Relaxed surfaces of VNaO3 (R3c)

Miller indices refer to the conventional cell with roughly a = 5.3 Å, c = 13.4 Å. A slab's termination, or an adsorbate's site, needn't be the most stable one. Unless it was free, the lattice is the bulk crystal's, which may come from another functional.

A (10-14) slab (8 Na, 24 O and 8 V atoms), relaxed in r2SCAN with the first 16 atoms held:
40
Lattice="5.2784 0 0 0 7.5384 0 0 0 25.58" pbc="T T F"
V 2.639 0.075 11.289
Na 0 1.943 11.313
V 2.639 3.845 11.289
Na 0 5.712 11.313
O 2.354 1.727 11.57
O 2.924 5.496 11.57
O 4.121 3.403 12.79
O 1.157 7.172 12.79
O 3.836 0.033 13.081
O 1.442 3.803 13.081
V 0 0.002 13.979
Na 2.639 1.869 14.003
V 0 3.771 13.979
Na 2.639 5.638 14.003
O 0.285 1.654 14.26
O 4.993 5.423 14.26
Na 1.717 2.097 7.09
O 5.017 3.138 7.404
O 3.037 0.261 7.598
O 2.57 4.106 7.597
O 0.358 0.538 7.816
Na 1.578 6.069 7.95
V 4.034 4.01 8.341
O 4.663 5.678 8.508
V 4.335 7.435 8.522
O 3.831 3.364 10.02
O 1.573 7.163 10.152
O 4.149 0.231 10.312
O 1.262 3.905 10.431
O 3.922 3.207 15.399
O 1.493 7.204 15.402
O 1.296 3.95 15.952
O 4.193 7.383 15.998
Na 0.078 1.816 16.642
V 2.759 3.372 16.64
V 2.597 0 16.652
Na 0.092 5.606 17.024
O 2.357 1.705 17.198
O 3.48 4.23 17.809
O 2.216 6.588 17.899

A (11-20) slab (8 Na, 24 O and 8 V atoms), relaxed in r2SCAN with the first 16 atoms held:
40
Lattice="5.382 0 0 0.2052 7.5356 0 0 0 25.6215" pbc="T T F"
O 5.252 5.428 11.206
V 0.003 0.002 11.491
Na 2.721 1.869 11.491
V 0.106 3.77 11.491
Na 2.823 5.637 11.491
O 5.149 1.66 11.776
O 1.387 7.137 12.648
O 3.695 3.777 12.688
O 1.004 3.777 12.933
O 4.078 7.137 12.973
O 2.458 1.66 13.845
V 2.694 0.002 14.13
Na 5.412 1.869 14.13
V 2.797 3.77 14.13
Na 5.514 5.637 14.13
O 2.561 5.428 14.415
O 4.044 3.631 7.668
O 4.152 7.239 7.87
O 2.349 1.685 8.589
Na 5.34 1.798 8.725
Na 5.458 5.523 8.81
V 2.932 3.663 8.858
O 2.443 5.382 8.9
V 2.951 7.524 8.931
O 1.043 7.5 9.994
O 1.175 3.379 10.235
O 3.9 3.408 10.192
O 3.559 0.015 10.398
O 0.868 0.015 15.224
O 1.209 3.408 15.429
O 3.866 3.379 15.386
O 3.734 7.5 15.627
O 5.134 5.382 16.722
V 0.26 7.524 16.691
V 0.241 3.663 16.763
Na 2.767 5.523 16.812
Na 2.649 1.798 16.897
O 5.04 1.685 17.033
O 1.461 7.239 17.751
O 1.353 3.631 17.954

A (10-14) slab (8 Na, 24 O and 8 V atoms), relaxed in r2SCAN with the first 20 atoms held:
40
Lattice="5.2784 0 0 0 7.5384 0 0 0 24.3597" pbc="T T F"
O 3.796 3.33 10.1
O 1.482 7.099 10.1
O 1.197 3.729 10.391
O 4.081 7.498 10.391
Na 0 1.796 11.313
V 2.639 3.698 11.289
Na 0 5.565 11.313
V 2.639 7.467 11.289
O 2.354 1.58 11.57
O 2.924 5.349 11.57
O 4.121 3.257 12.79
O 1.157 7.026 12.79
O 1.442 3.656 13.081
O 3.836 7.425 13.081
Na 2.639 1.723 14.003
V 0 3.625 13.979
Na 2.639 5.492 14.003
V 0 7.394 13.979
O 0.285 1.507 14.26
O 4.993 5.276 14.26
O 4.067 3.455 7.405
O 1.211 7.224 7.405
Na 2.489 1.747 7.627
O 1.345 3.745 7.591
Na 2.789 5.516 7.627
O 3.933 7.514 7.591
V 5.258 3.708 8.522
V 0.021 7.477 8.522
O 0.246 1.675 8.898
O 5.032 5.444 8.898
O 3.882 3.224 15.707
O 1.396 6.993 15.707
O 1.153 3.546 15.949
O 4.125 7.315 15.949
Na 0.117 1.575 16.545
Na 5.161 5.344 16.545
V 2.615 3.518 16.771
V 2.663 7.287 16.771
O 2.462 1.443 17.345
O 2.817 5.212 17.345

A (01-12) slab (6 Na, 18 O and 6 V atoms), relaxed in r2SCAN with the first 10 atoms held:
30
Lattice="5.2784 0 0 0 5.382 0 0 0 24.6229" pbc="T T F"
O 1.157 1.387 11.178
O 1.482 4.078 11.178
V 0 0.208 11.578
O 3.836 1.107 11.585
V 2.639 2.899 11.578
O 4.081 3.798 11.585
O 2.354 2.663 13.236
O 0.285 5.354 13.236
Na 2.639 0.235 13.445
Na 0 2.926 13.445
O 0.469 0.311 6.672
O 3.871 3.623 7.125
O 3.137 0.844 7.496
V 4.598 5.187 7.624
O 1.194 2.951 7.669
V 2.737 2.527 7.873
O 5.016 5.237 9.312
O 2.993 2.571 9.559
Na 2.529 0.119 9.732
Na 0.049 2.842 9.694
O 4.117 1.481 15.016
O 3.797 4.174 15.015
O 1.45 1.232 15.325
O 1.182 3.926 15.319
V 0.021 0.294 15.371
V 2.613 2.986 15.362
O 5.085 0.065 17.03
Na 2.731 0.251 16.958
O 2.826 2.755 17.021
Na 5.181 2.94 16.955

A (01-15) slab (20 Na, 60 O and 20 V atoms), relaxed in r2SCAN with the first 34 atoms held:
100
Lattice="9.2026 0 0 -3.0275 10.1133 0 0 0 26.3207" pbc="T T F"
V 0.122 2.791 11.62
V -1.392 7.848 11.62
O 1.638 2.038 11.762
O 0.124 7.094 11.762
O 5.272 4.631 11.869
O 3.758 9.687 11.869
O 0.484 4.405 12.01
O -1.03 9.462 12.01
Na 6.253 1.872 12.169
Na 4.739 6.928 12.169
V 3.209 0.961 12.77
V 1.696 6.017 12.77
O 4.062 2.424 12.912
O 2.548 7.48 12.912
O 8.523 2.254 13.019
O 7.009 7.31 13.019
O 2.885 4.868 13.16
O 1.371 9.925 13.16
Na 0.137 0.041 13.32
Na -1.376 5.098 13.32
V 4.783 4.187 13.92
V 3.269 9.243 13.92
O 6.299 3.433 14.062
O 4.786 8.49 14.062
O 2.244 0.969 14.169
O 0.731 6.026 14.169
O 6.659 0.744 14.31
O 5.145 5.8 14.31
Na 1.711 3.267 14.47
Na 0.198 8.324 14.47
V 7.871 2.356 15.07
V 6.357 7.413 15.07
O -0.479 3.819 15.212
O -1.993 8.876 15.212
O 0.169 8.893 6.954
O 0.239 2.68 7.105
Na 2.83 9.31 7.387
Na 4.55 4.437 7.518
O 2.327 4.559 7.792
O 0.511 6.27 7.986
O 3.768 6.706 7.974
V 1.448 3.069 8.119
O 5.479 1.242 8.194
O 2.633 1.723 8.247
V 0.207 7.972 8.288
Na 7.65 2.168 8.63
V 2.337 6.264 8.667
O 6.157 5.001 8.827
Na 5.936 7.334 8.815
O 1.798 8.114 8.999
O 4.372 9.416 9.008
V 4.204 1.686 9.169
O -1.046 8.262 9.438
O 4.523 3.235 9.64
O 0.762 3.258 9.639
Na 1.627 0.38 9.937
Na -0.085 5.357 10.005
O 2.438 5.872 10.3
V 6.351 4.654 10.476
O 3.92 0.775 10.608
O 8.728 1.082 10.56
V 4.891 9.688 10.555
O 7.503 3.375 10.706
O 7.204 6.069 10.849
O 5.988 8.413 10.891
Na 1.704 8.818 11.123
Na 3.081 3.806 11.17
O 3.994 3.651 15.305
O 2.492 8.697 15.305
Na 3.093 6.414 15.379
O -0.206 1.195 15.511
Na 4.682 1.394 15.531
O -1.697 6.283 15.495
V 1.683 0.47 16.288
V 0.248 5.599 16.337
O 1.748 4.797 16.448
O 0.2 9.845 16.366
O 6.808 2.402 16.493
O 5.321 7.436 16.547
O 2.046 2.15 16.632
O 0.631 7.238 16.632
Na 6.302 4.678 16.77
Na 4.726 9.809 17.04
V 2.989 3.512 17.546
V 1.504 8.891 17.511
O 5.437 0.203 17.595
O -2.11 9.997 17.599
O -0.62 5.139 17.655
O 4.086 5.163 17.663
O 4.325 2.526 17.938
V 4.411 6.817 17.992
O 2.979 7.757 17.988
V 6.251 2.096 18.211
Na -1.513 7.829 18.53
O 0.603 8.827 18.831
O 7.463 1.196 18.857
O 2.113 3.602 18.88
O 6.516 3.557 18.878
Na -0.233 3.218 18.955
O 5.438 7.077 19.216
